Relaxed structures: amorphous SiO2/HfO2 with an oxide layer of 75% Ge and 25% Tc

Each slab has the added oxide between SiO2 below and HfO2 above. Learned potentials melted, quenched and relaxed it. DFT then relaxed only its middle, for up to 12 steps.

A slab (Ge6Hf24O115Si24Tc2), relaxed in r2SCAN:
171
Lattice="10.5 0 0 0 10.5 0 0 0 30" pbc="T T F"
O 6.755 5.609 5.337
O 3.919 6.022 5.327
O 9.316 6.219 5.344
O 10.026 8.776 5.343
O 8.464 3.611 5.511
O 1.366 6.71 5.51
O 8.96 0.891 5.726
Si 8.218 5.173 5.91
Si 10.4 7.28 5.911
O 2.693 2.35 6.024
Si 5.292 5.45 6.01
O 5.055 3.831 6.078
O 0.951 0.298 6.191
Si 9.948 10.167 6.194
Si 8.991 2.382 6.43
Si 2.692 6.386 6.361
O 4.995 1.237 6.718
Si 4.161 2.634 6.696
O 0.071 2.704 6.703
Si 1.38 1.749 6.789
O 3.12 7.67 7.255
O 5.299 9.043 7.33
O 5.401 6.365 7.377
O 2.547 5.173 7.454
O 8.339 5.241 7.529
O 10.437 7.407 7.542
O 9.418 9.768 7.692
Si 5.199 0.071 7.844
O 8.08 2.36 7.784
Si 4.609 7.704 7.912
O 3.86 3.095 8.218
O 1.715 1.569 8.353
Si 9.597 8.398 8.542
O 6.625 0.3 8.552
O 3.906 0.121 8.823
Si 3.162 4.442 8.782
O 8.208 7.57 8.811
Si 8.342 5.941 8.97
Si 7.429 1.688 9.128
Si 2.535 0.678 9.429
O 4.439 5.069 9.439
O 6.965 5.554 9.632
O 4.677 7.531 9.613
O 9.576 5.247 9.758
O 1.526 7.021 9.845
O 1.8 9.807 9.81
O 2.003 4.433 9.912
O 6.771 2.99 10.028
O 10.107 8.668 10.032
O 8.463 1.085 10.247
Si 1.156 8.493 10.465
Si 4.569 6.164 10.585
O 2.819 1.609 10.729
Si 6.82 4.479 10.803
Si 1.766 5.76 10.845
Si 9.685 4.555 11.229
O 9.913 2.953 11.374
O 3.218 6.159 11.53
O 5.608 5.3 11.59
Si 8.956 1.672 11.681
O 8.138 4.68 11.789
O 0.506 5.335 11.824
O 5.186 1.57 11.991
O 1.441 8.312 12.009
Si 3.587 1.245 12.105
O 3.43 10.186 12.383
O 9.809 0.605 12.549
O 7.661 2.052 12.624
Si 6.219 1.643 13.21
O 3.048 2.262 13.292
Hf 2.434 8.963 13.597
Si 10.121 0.113 14.066
O 6.249 0.292 14.111
O 0.659 9.424 14.181
O 5.585 2.814 14.28
O 3.143 4.787 14.431
Ge 3.761 3.138 14.637
O 6.857 7.826 14.551
O 8.827 9.978 14.791
O 0.352 1.323 14.925
O 2.638 7.464 14.914
O 3.054 10.374 14.984
O 7.234 5.176 15.133
Ge 7.446 0.279 15.413
O 7.88 1.974 15.52
Ge 3.13 6.044 15.636
Ge 1.864 0.862 15.677
Tc 6.612 6.684 15.729
O 2.702 2.442 15.991
O 4.884 6.537 16.087
Hf 6.628 3.325 16.183
O 4.619 3.796 16.279
O 9.94 3.496 16.438
O 6.949 9.974 16.86
O 1.46 0.139 17.243
O 7.389 7.177 17.169
O 2.463 5.638 17.253
O 6.397 1.994 17.67
Hf 3.279 3.686 17.758
O 6.605 4.717 17.751
Tc 10.178 3.205 18.054
O 4.339 10.327 18.069
O 1.434 2.978 18.191
Ge 2.649 10.112 18.371
O 9.762 1.536 18.484
Hf 6.269 10.478 18.621
O 8.614 3.754 18.769
O 0.057 8.154 18.784
O 4.221 2.33 18.861
O 0.11 5.036 18.851
O 2.687 8.408 18.947
O 4.519 4.922 19.1
Hf 6.405 6.308 19.148
Hf 1.281 6.699 19.094
O 5.691 8.237 19.077
Hf 6.187 3.247 19.308
O 8.049 9.869 19.644
O 8.163 6.872 19.837
O 2.244 0.451 19.866
O 7.1 1.618 20.064
Hf 9.344 8.483 20.275
O 7.106 4.737 20.36
Hf 9.13 4.994 20.439
Hf 4.184 8.357 20.381
Hf 9.025 1.23 20.454
O 2.727 6.466 20.505
Hf 3.377 1.835 20.621
O 2.521 3.65 20.559
Ge 3.722 4.979 20.75
O 9.946 3.098 20.905
O 10.479 6.633 20.913
O 4.9 10.195 20.872
O 5.17 6.575 20.953
O 10.241 10.211 21.001
O 5.009 3.263 21.055
O 3.868 1.433 22.597
O 9.118 1.438 22.595
O 3.872 4.934 22.598
O 9.121 4.94 22.596
O 3.873 8.439 22.6
O 9.125 8.432 22.598
O 1.143 1.433 22.791
O 6.392 1.435 22.794
O 1.146 4.934 22.793
O 6.396 4.935 22.791
O 1.151 8.433 22.791
O 6.399 8.432 22.793
Hf 0.029 3.184 23.078
Hf 5.278 3.185 23.081
Hf 0.031 6.685 23.081
Hf 5.282 6.684 23.082
Hf 0.031 10.182 23.078
Hf 5.279 10.183 23.082
Hf 2.614 1.432 24.18
Hf 7.863 1.434 24.179
Hf 2.614 4.931 24.181
Hf 7.866 4.934 24.181
Hf 2.617 8.433 24.183
Hf 7.868 8.433 24.181
O 3.905 3.183 24.55
O 9.156 3.186 24.547
O 9.158 10.186 24.546
O 1.465 3.181 24.607
O 6.715 3.186 24.608
O 1.467 6.684 24.611
O 3.909 6.681 24.551
O 6.719 6.683 24.61
O 9.159 6.684 24.553
O 1.466 10.182 24.607
O 3.909 10.185 24.555
O 6.717 10.182 24.608

A slab (Ge6Hf24O115Si24Tc2), relaxed in r2SCAN:
171
Lattice="10.5 0 0 0 10.5 0 0 0 30" pbc="T T F"
O 10.116 6.56 5.343
O 10.09 9.16 5.274
O 9.346 1.275 5.358
O 9.196 4.045 5.489
O 2.081 8.043 5.583
Si 0.441 7.893 5.855
O 7.469 5.895 6.024
Si 9.2 10.285 6.049
Si 9.087 5.543 6.134
O 7.614 9.796 6.146
O 4.703 9.292 6.173
O 5.853 1.203 6.34
Si 9.341 2.633 6.278
O 4.55 5.86 6.33
Si 3.198 8.731 6.655
Si 6.062 10.117 6.685
O 5.995 3.833 6.801
Si 6.083 5.442 6.797
O 0.166 2.857 7.181
O 2.293 9.936 7.249
Si 6.465 2.39 7.283
O 8.076 2.392 7.258
Si 3.392 6.002 7.531
O 0.282 7.858 7.496
O 10.027 10.475 7.455
O 1.754 5.787 7.598
O 9.614 5.577 7.711
O 3.493 7.612 7.808
Si 1.002 10.329 8.149
O 6.267 6.156 8.24
Si 0.398 6.431 8.307
O 6.15 9.936 8.301
O 3.85 4.76 8.501
O 1.461 1.271 8.73
Si 0.568 2.601 8.723
O 6.029 2.026 8.8
O 1.437 3.772 9.359
Si 6.265 0.561 9.525
O 9.716 2.286 9.512
O 0.962 9.448 9.496
Si 2.937 4.206 9.719
Si 6.517 5.861 9.793
O 0.239 6.633 9.906
O 7.193 4.387 10.001
O 7.771 0.569 10.204
O 3.835 3.076 10.416
O 7.452 6.953 10.513
O 5.109 0.276 10.648
Si 9.1 1.399 10.708
O 2.733 5.452 10.719
O 5.184 6.066 10.707
Si 1.068 9.905 11.044
O 10.304 0.447 11.316
Si 7.482 3.733 11.488
Si 0.162 7.096 11.488
O 2.565 10.392 11.467
O 8.631 2.61 11.697
Si 3.977 5.78 11.707
O 6.148 2.894 11.832
O 0.909 8.489 11.804
Si 4.074 0.291 11.928
Si 4.555 3.046 11.88
Si 7.768 6.671 12.094
O 9.218 7.322 12.159
O 7.769 5.054 12.396
O 0.752 5.932 12.444
O 3.914 1.773 12.588
O 4.277 4.457 12.6
O 3.403 6.821 12.783
O 6.72 7.355 13.117
O 4.748 9.993 13.177
Ge 2 6.081 13.612
O 9.652 9.09 14.322
O 2.05 4.508 14.373
O 6.264 1.379 14.498
Si 5.353 0.017 14.624
Ge 6.428 7.533 14.833
O 1.927 7.203 14.953
O 6.247 9.246 15.18
O 4.922 6.734 15.324
O 7.963 3.649 15.497
O 4.133 0.375 15.632
Ge 6.514 2.67 15.689
O 7.671 6.71 15.737
O 5.112 3.798 15.825
Tc 10.069 9.563 15.872
O 1.161 10.356 15.887
Ge 3.332 7.037 16
Ge 1.724 4.32 16.099
O 8.94 0.173 16.417
O 0.091 4.852 16.426
O 2.208 2.711 16.527
Hf 8.564 5.156 16.677
Hf 2.686 0.822 16.827
O 3.104 5.386 16.792
O 10.07 8.187 16.936
O 3.166 8.383 17.013
O 6.538 1.834 17.22
Ge 5.068 4.77 17.32
O 6.868 4.58 17.695
O 5.074 6.326 18.291
O 0.664 1.488 18.364
O 3.242 0.299 18.623
O 8.46 6.532 18.561
O 8.902 3.873 18.67
O 4.799 3.728 18.774
O 1.273 6.779 18.822
Hf 6.896 2.775 18.899
O 1.051 3.908 18.94
O 8.198 9.081 18.863
O 1.186 9.289 18.91
Hf 2.909 8.133 18.992
O 4.896 8.878 19.046
Hf 6.565 7.819 19.119
Hf 10.081 7.985 19.149
O 8.639 1.619 19.299
Tc 10.306 2.668 19.331
O 6.315 1.15 20.015
Hf 4.646 0.082 20.308
Hf 1.611 0.258 20.335
Hf 4.762 5.149 20.311
Hf 8.399 5.358 20.31
O 3.266 6.547 20.283
Hf 1.451 5.422 20.355
Hf 8.149 10.425 20.362
O 6.589 6.464 20.52
O 10.035 6.574 20.635
O 6.722 3.952 20.686
O 0.115 1.695 20.784
O 10.022 4.03 20.837
O 3.043 4.159 20.848
O 2.984 9.21 20.813
O 6.59 9.192 20.839
O 9.951 9.405 20.751
O 3.16 1.305 20.856
O 1.321 5.167 22.46
O 4.836 5.164 22.462
O 8.325 5.169 22.463
O 1.326 10.419 22.463
O 4.837 10.414 22.467
O 8.337 10.418 22.465
O 1.331 7.893 22.649
O 1.326 2.643 22.654
O 4.829 2.638 22.651
O 8.326 2.642 22.656
O 4.834 7.891 22.655
O 8.332 7.892 22.66
Hf 3.078 3.757 22.941
Hf 6.578 3.761 22.946
Hf 10.075 3.761 22.944
Hf 3.082 9.009 22.947
Hf 6.585 9.009 22.949
Hf 10.082 9.014 22.947
Hf 1.327 1.177 24.045
Hf 4.83 1.176 24.046
Hf 8.329 1.176 24.046
Hf 1.328 6.427 24.04
Hf 4.831 6.423 24.044
Hf 8.331 6.424 24.047
O 3.078 5.134 24.406
O 6.58 5.134 24.419
O 10.076 5.135 24.416
O 3.079 10.385 24.414
O 6.586 10.386 24.418
O 10.082 10.385 24.421
O 3.078 2.325 24.471
O 6.575 2.327 24.475
O 10.077 2.328 24.473
O 3.079 7.574 24.472
O 6.579 7.576 24.477
O 10.085 7.577 24.473

A slab (Ge6Hf24O115Si24Tc2), relaxed in r2SCAN:
171
Lattice="10.5 0 0 0 10.5 0 0 0 30" pbc="T T F"
O 8.869 8.301 5.323
O 10.175 5.834 5.445
O 0.759 0.532 5.581
O 0.396 3.266 5.626
O 6.502 7.397 5.571
O 6.655 10.052 5.574
O 6.299 2.237 5.71
O 8.28 4 5.725
O 0.887 8.255 5.885
Si 10.03 7.358 6.011
Si 7.415 8.677 5.968
Si 9.808 4.388 6.119
O 5.803 4.938 6.123
Si 6.811 3.659 6.316
Si 0.844 1.93 6.431
Si 6.358 0.833 6.555
Si 0.954 9.727 6.567
Si 6.037 6.415 6.766
O 2.39 1.992 6.994
O 2.43 9.941 7.235
O 4.859 0.7 7.271
O 4.779 7.23 7.408
O 7.738 0.859 7.453
O 10.222 1.77 7.631
O 9.678 7.114 7.575
O 7.6 8.695 7.61
O 10.159 9.803 7.589
Si 3.263 0.778 7.705
O 9.866 4.404 7.734
O 6.827 3.411 7.913
O 7.197 6.24 7.925
Si 9.21 0.554 8.1
Si 8.287 7.394 8.343
O 2.878 5.903 8.475
O 4.265 3.652 8.732
Si 3.914 7.117 8.751
Si 5.811 3.352 9.17
O 1.516 3.719 9.153
Si 10.397 4.021 9.198
O 3.264 1.066 9.311
Si 2.948 4.471 9.27
O 3.124 8.426 9.259
O 6.091 1.827 9.618
O 9.017 0.126 9.651
O 8.359 7.92 9.864
O 9.495 2.863 9.954
O 4.934 6.673 9.971
O 10.212 5.323 10.159
O 6.031 4.357 10.437
Si 8.339 9.427 10.528
O 0.864 8.154 10.708
Si 2.418 8.631 10.695
O 3.394 4.774 10.813
O 6.839 9.986 10.827
Si 3.267 1.013 10.942
Si 6.326 1.028 10.991
Si 4.896 5.412 11.016
O 2.485 10.137 11.24
Si 8.974 2.639 11.515
O 4.789 1.007 11.585
O 7.584 1.816 11.719
O 2.379 2.157 11.682
Si 10.08 5.134 11.774
O 3.214 7.751 11.798
O 9.238 9.186 11.86
Si 10.423 8.103 12.043
O 8.812 4.162 12.1
O 10.25 1.968 12.304
O 0.896 4.317 12.309
O 9.897 6.61 12.372
Si 1.17 2.733 12.617
O 5.155 5.671 12.589
O 0.929 8.464 13.301
Ge 2.614 7.893 13.424
O 6.333 9.157 13.681
O 2.693 6.27 14.011
Ge 4.292 5.499 14.12
O 1.533 2.545 14.2
O 3.439 9.228 14.184
O 4.026 3.776 14.384
O 9.162 8.689 14.478
Ge 2.737 3.064 15.35
Tc 6.532 9.533 15.299
O 5.003 6.42 15.377
O 1.155 10.172 15.35
O 7.742 0.167 15.466
Tc 10.472 8.798 15.528
O 0.688 7.304 15.718
Ge 2.99 9.999 15.692
O 3.276 1.372 16.042
O 5.016 10.268 15.986
O 6.834 8.137 16.27
O 2.49 3.898 16.793
O 6.332 1.854 17.018
O 2.91 8.924 17.007
O 9.693 9.13 17.043
O 6.356 4.717 17.112
Ge 4.723 1.34 17.272
Hf 5.632 6.433 17.277
Hf 6.72 3.287 18.447
O 4.495 2.749 18.494
O 4.208 5.612 18.544
O 4.233 0.245 18.577
O 8.458 2.142 18.641
O 7.152 7.118 18.645
O 1.103 2.519 18.791
O 1.127 7.802 18.824
Hf 2.719 3.878 18.892
O 8.247 4.655 18.874
O 0.962 5.028 18.864
O 4.877 8.169 18.942
O 1.112 10.283 18.88
Hf 2.822 9.009 19.045
Hf 9.993 8.989 19.113
O 7.936 9.684 19.083
Hf 9.921 3.587 19.291
Ge 6.506 8.674 19.607
O 6.396 2.152 20.23
Hf 8.104 0.966 20.282
Hf 1.167 1.163 20.341
Hf 7.948 6.077 20.305
Hf 1.06 6.381 20.309
O 9.613 7.388 20.256
Hf 4.545 1.256 20.37
Hf 4.573 6.416 20.394
O 2.888 2.367 20.485
O 2.865 7.54 20.523
O 9.85 2.181 20.721
O 2.846 5.006 20.716
O 6.206 4.956 20.692
O 6.159 10.161 20.716
O 9.838 4.933 20.85
O 9.86 10.187 20.76
O 2.907 10.276 20.752
O 6.409 7.514 20.956
O 1.058 0.84 22.438
O 4.562 0.835 22.437
O 8.066 0.839 22.442
O 1.062 6.09 22.45
O 4.564 6.085 22.447
O 8.069 6.088 22.446
O 1.065 3.563 22.646
O 4.561 3.559 22.636
O 8.067 3.562 22.641
O 1.066 8.81 22.638
O 4.567 8.808 22.632
O 8.07 8.81 22.635
Hf 2.815 4.677 22.933
Hf 6.314 4.676 22.927
Hf 9.816 4.679 22.934
Hf 2.816 9.925 22.918
Hf 6.318 9.926 22.921
Hf 9.817 9.929 22.924
Hf 1.063 2.087 24.028
Hf 4.562 2.087 24.023
Hf 8.064 2.09 24.028
Hf 1.067 7.344 24.033
Hf 4.568 7.341 24.027
Hf 8.069 7.342 24.028
O 2.812 0.794 24.389
O 6.314 0.795 24.394
O 9.814 0.797 24.398
O 2.816 6.048 24.404
O 6.319 6.046 24.398
O 9.816 6.049 24.408
O 6.318 8.488 24.449
O 2.816 3.236 24.46
O 6.311 3.236 24.451
O 9.813 3.239 24.46
O 2.819 8.491 24.451
O 9.818 8.493 24.456

A slab (Ge6Hf24O115Si24Tc2), relaxed in r2SCAN:
171
Lattice="10.5 0 0 0 10.5 0 0 0 30" pbc="T T F"
O 4.819 0.511 5.332
O 2.461 5.691 5.496
O 5.513 8.206 5.484
O 7.657 6.452 5.637
O 1.726 8.403 5.599
O 7.354 10.024 5.6
O 10.147 10.12 5.572
O 2.208 0.648 5.66
O 3.628 3.132 5.686
O 5.112 5.533 5.673
O 10.402 6.494 5.866
Si 5.764 9.775 5.928
Si 3.611 1.467 6.009
Si 3.704 4.766 6.099
Si 6.106 6.777 6.076
Si 1.471 6.856 6.134
Si 1.202 9.896 6.079
Si 8.765 9.824 6.417
Si 8.962 6.721 6.608
O 8.879 8.307 7.013
O 5.441 9.821 7.534
O 8.666 0.412 7.606
O 3.866 1.414 7.609
O 3.632 4.993 7.719
O 1.766 6.825 7.743
O 6.324 6.992 7.681
O 1.096 9.805 7.683
O 8.414 3.063 7.754
O 8.94 5.704 7.888
Si 5.03 0.634 8.426
Si 7.987 1.631 8.403
O 6.371 1.542 8.476
Si 3.048 6.274 8.564
Si 8.961 4.293 8.684
O 4.09 7.516 8.762
O 0.04 3.918 9.045
Si 5.624 7.08 9.115
Si 0.782 10.244 9.205
O 1.008 1.35 9.285
O 5.673 5.596 9.776
O 4.467 0.164 9.867
O 8.657 1.795 9.86
O 9.834 10.007 9.933
Si 0.783 2.793 9.996
O 8.143 4.582 10.022
O 2.741 5.805 10.079
O 1.699 9.232 10.075
O 6.406 7.965 10.193
O 2.278 3.314 10.303
O 7.358 10.273 10.577
Si 8.793 0.454 10.739
Si 6.692 4.736 10.67
O 6.073 3.242 10.829
Si 2.679 4.612 11.164
Si 6.777 9 11.363
Si 4.313 0.057 11.489
O 0.175 2.618 11.491
Si 1.741 9.057 11.687
O 4.003 4.212 12.007
O 4.415 1.545 12.062
Si 5.063 2.986 12.079
O 5.422 9.516 12.072
O 2.908 10.074 12.103
O 6.9 5.374 12.17
O 2.112 7.566 12.178
O 8.979 0.892 12.284
O 1.601 5.028 12.314
O 7.93 8.492 12.389
O 0.314 9.439 12.376
O 10.1 6.762 12.572
Si 9.78 2.239 12.777
Si 1.174 6.456 12.907
Ge 9.552 8.379 12.995
O 8.806 3.505 13.069
O 5.975 3.037 13.416
Ge 7.274 4.21 13.421
O 0.05 1.917 14.155
O 1.337 6.593 14.527
O 9.719 8.574 14.735
O 6.51 9.253 14.842
O 7.106 4.762 15.062
O 4.307 2.142 15.455
Ge 0.158 7.349 15.594
O 9.384 6.108 15.803
O 3.952 9.324 15.76
O 8.191 2.295 15.913
Hf 10.184 2.079 16.097
Tc 5.566 9.295 16.22
Ge 6.99 3.494 16.28
O 1.861 1.8 16.398
Tc 3.398 2.484 16.82
O 2.975 4.104 17.041
O 5.957 0.273 17.12
O 0.757 7.722 17.143
O 5.511 3.562 17.202
O 10.463 3.823 17.225
Ge 9.285 5.195 17.231
O 5.909 7.869 17.18
O 10.235 0.765 17.482
O 7.835 4.336 17.626
O 3.942 1.752 18.414
O 9.79 5.926 18.749
O 4.619 5.96 18.963
O 4.508 9.332 19.023
O 1.743 9.662 19.04
Ge 0.403 0.411 19.07
Hf 5.912 4.338 19.096
O 1.794 5.828 19.133
O 9.847 9.317 19.116
Hf 5.778 0.495 19.239
O 1.361 2.199 19.183
O 6.782 2.318 19.194
O 7.085 6.055 19.172
Hf 0.607 7.719 19.169
O 7.057 9.373 19.168
Hf 0.705 4.132 19.271
Hf 5.747 7.674 19.38
O 9.617 0.95 20.256
O 4.304 3.886 20.311
O 9.546 3.972 20.358
Hf 3.019 2.222 20.521
Hf 3.274 5.842 20.493
Hf 3.153 9.415 20.546
Hf 8.208 2.355 20.613
Hf 8.461 5.889 20.574
Hf 8.464 9.334 20.561
O 4.386 0.716 20.72
O 9.653 7.496 20.709
O 4.353 7.603 20.861
O 1.86 7.699 20.886
O 7.138 0.57 21.048
O 1.852 4.065 21
O 7.076 4.175 20.995
O 1.853 0.577 21.1
O 7.128 7.66 21.06
O 3.009 2.36 22.669
O 8.261 2.36 22.687
O 3.004 5.859 22.668
O 8.256 5.864 22.686
O 3.01 9.373 22.67
O 8.265 9.37 22.687
O 0.479 2.36 22.873
O 5.735 2.362 22.879
O 0.476 5.859 22.87
O 5.731 5.864 22.873
O 0.482 9.362 22.875
O 5.736 9.365 22.878
Hf 1.596 0.612 23.155
Hf 6.851 0.613 23.172
Hf 1.593 4.11 23.153
Hf 6.847 4.113 23.169
Hf 1.591 7.611 23.151
Hf 6.846 7.613 23.17
Hf 4.256 2.361 24.26
Hf 9.513 2.358 24.27
Hf 4.255 5.861 24.257
Hf 9.511 5.858 24.269
Hf 4.259 9.365 24.258
Hf 9.515 9.36 24.27
O 2.965 0.617 24.631
O 8.219 0.612 24.648
O 2.962 4.113 24.626
O 8.215 4.111 24.643
O 2.962 7.614 24.62
O 8.216 7.613 24.643
O 0.163 0.609 24.69
O 5.405 0.612 24.692
O 0.158 4.109 24.688
O 5.401 4.115 24.687
O 0.158 7.606 24.685
O 5.401 7.612 24.689

A slab (Ge6Hf24O115Si24Tc2), relaxed in r2SCAN:
171
Lattice="10.5 0 0 0 10.5 0 0 0 30" pbc="T T F"
O 3.666 2.724 5.333
O 3.032 5.545 5.257
O 1.016 7.548 5.291
O 10.329 9.98 5.482
O 8.821 7.913 5.558
O 4.324 0.111 5.718
O 6.169 8.656 5.682
O 1.853 0.997 5.864
O 6.963 6.157 5.921
Si 2.386 6.914 5.939
O 3.54 8.05 5.919
O 9.912 2.078 5.978
Si 3.625 4.202 6.023
Si 10.304 8.427 5.96
Si 3.38 1.358 6.185
Si 7.364 7.682 6.225
Si 0.332 0.782 6.3
Si 4.714 9.126 6.263
O 7.902 3.769 6.41
O 5.187 4.408 6.39
O 10.488 4.592 6.702
Si 9.413 3.357 6.845
Si 6.7 4.818 6.767
O 2.556 3.998 7.246
O 1.871 6.428 7.422
O 10.494 8.426 7.59
Si 1.29 4.928 7.658
O 3.558 1.579 7.792
O 7.48 7.823 7.825
O 0.295 0.471 7.904
O 4.841 9.188 7.864
O 9.469 2.91 8.406
O 6.757 5.049 8.379
Si 10.331 9.633 8.679
O 4.723 3.605 9.006
Si 4.095 2.097 9.197
O 0.969 4.409 9.154
O 8.798 9.707 9.172
Si 7.716 8.498 9.253
Si 4.993 9.701 9.409
O 5.043 0.827 9.623
Si 5.833 4.612 9.621
Si 10.103 3.711 9.735
O 6.408 9.127 9.919
O 0.792 9.226 9.892
O 8.229 7.265 10.116
O 2.926 2.273 10.304
O 4.929 5.764 10.325
O 3.854 9.025 10.346
O 9.544 5.06 10.5
O 10.148 2.504 10.82
O 6.822 4.069 10.807
Si 9.113 6.488 11.189
Si 0.548 9.039 11.481
O 10.188 7.635 11.716
Si 4.315 5.601 11.836
O 10.472 0.004 11.947
Si 2.921 2.768 11.852
O 3.21 4.386 11.928
Si 3.541 8.639 11.898
Si 0.06 1.624 12.138
O 3.772 7.062 12.219
O 1.975 8.89 12.198
Si 7.058 4.718 12.3
O 8.082 5.985 12.342
O 1.527 2.248 12.505
O 4.12 2.007 12.621
O 5.579 5.184 12.792
O 4.459 9.594 12.844
O 7.639 3.606 13.308
O 9.546 1.859 13.383
Ge 4.349 0.636 13.669
Si 8.902 3.107 14.181
O 10.088 4.208 14.334
O 5.769 1.103 14.528
O 2.969 0.485 14.771
O 5.266 6.866 14.961
O 1.775 5.581 15.347
O 7.703 5.729 15.255
O 2.296 8.28 15.37
O 8.328 2.765 15.696
O 5.54 4.049 15.681
Ge 0.596 4.396 15.743
Tc 6.125 5.723 15.82
O 8.355 8.909 15.814
Ge 3.111 9.711 15.966
Hf 6.208 2.083 16.162
O 1 2.845 16.44
Ge 2.262 6.884 16.412
O 4.732 9.389 16.402
O 9.846 0.304 17.041
O 10.03 5.113 16.991
O 7.114 0.382 17.061
O 3.726 6.332 17.112
Tc 8.527 9.687 17.277
O 4.827 1.583 17.416
O 6.297 6.096 17.535
O 2.346 10.202 17.507
Hf 8.892 3.471 17.674
O 1.299 7.336 17.835
Hf 1.219 1.43 17.907
O 7.024 2.914 18.055
O 9.387 8.36 18.159
Hf 5.336 10.126 18.181
O 6.961 8.875 18.441
O 10.101 2.457 18.783
Hf 4.614 5.945 18.837
Hf 10.031 6.442 18.759
O 4.354 4.082 18.934
O 8.53 4.941 18.946
O 4.161 8.625 19.127
O 8.472 0.061 19.393
O 2.07 2.231 19.409
Hf 2.053 8.749 19.423
O 0.776 10.347 19.413
Hf 5.594 2.66 19.463
O 0.789 5.013 19.53
O 5.342 0.777 19.813
O 3.138 6.578 20.215
O 5.892 6.562 20.345
O 8.647 6.989 20.276
O 0.742 7.381 20.342
Hf 7.808 8.783 20.324
Ge 9.883 0.294 20.426
Hf 0.727 3.153 20.6
O 6.424 3.795 20.945
Hf 7.842 5.214 20.877
Ge 1.599 5.888 20.917
Hf 4.532 7.949 21.133
O 10.033 1.741 21.275
O 2.78 9.03 21.269
O 6.141 9.098 21.342
O 2.312 4.315 21.391
O 9.587 4.361 21.369
O 9.503 9.366 21.354
O 0.899 0.386 23
O 4.406 0.388 22.995
O 7.909 0.383 23.004
O 0.895 5.634 23
O 4.404 5.633 22.997
O 7.901 5.633 23
O 0.899 3.109 23.189
O 4.402 3.112 23.189
O 7.9 3.105 23.189
O 0.903 8.362 23.192
O 4.407 8.364 23.18
O 7.909 8.358 23.192
Hf 2.65 4.23 23.482
Hf 6.153 4.23 23.483
Hf 9.648 4.228 23.482
Hf 2.656 9.481 23.478
Hf 6.16 9.481 23.478
Hf 9.656 9.482 23.489
Hf 0.901 1.645 24.581
Hf 4.403 1.646 24.579
Hf 7.902 1.645 24.585
Hf 0.9 6.895 24.581
Hf 4.403 6.898 24.573
Hf 7.902 6.893 24.582
O 2.658 0.357 24.946
O 6.154 0.357 24.948
O 2.651 5.609 24.946
O 9.656 0.356 24.961
O 2.651 2.798 25.009
O 6.151 2.799 25.013
O 9.65 2.797 25.01
O 6.153 5.608 24.952
O 9.65 5.604 24.952
O 2.656 8.048 25.003
O 6.151 8.049 25.004
O 9.653 8.046 25.017
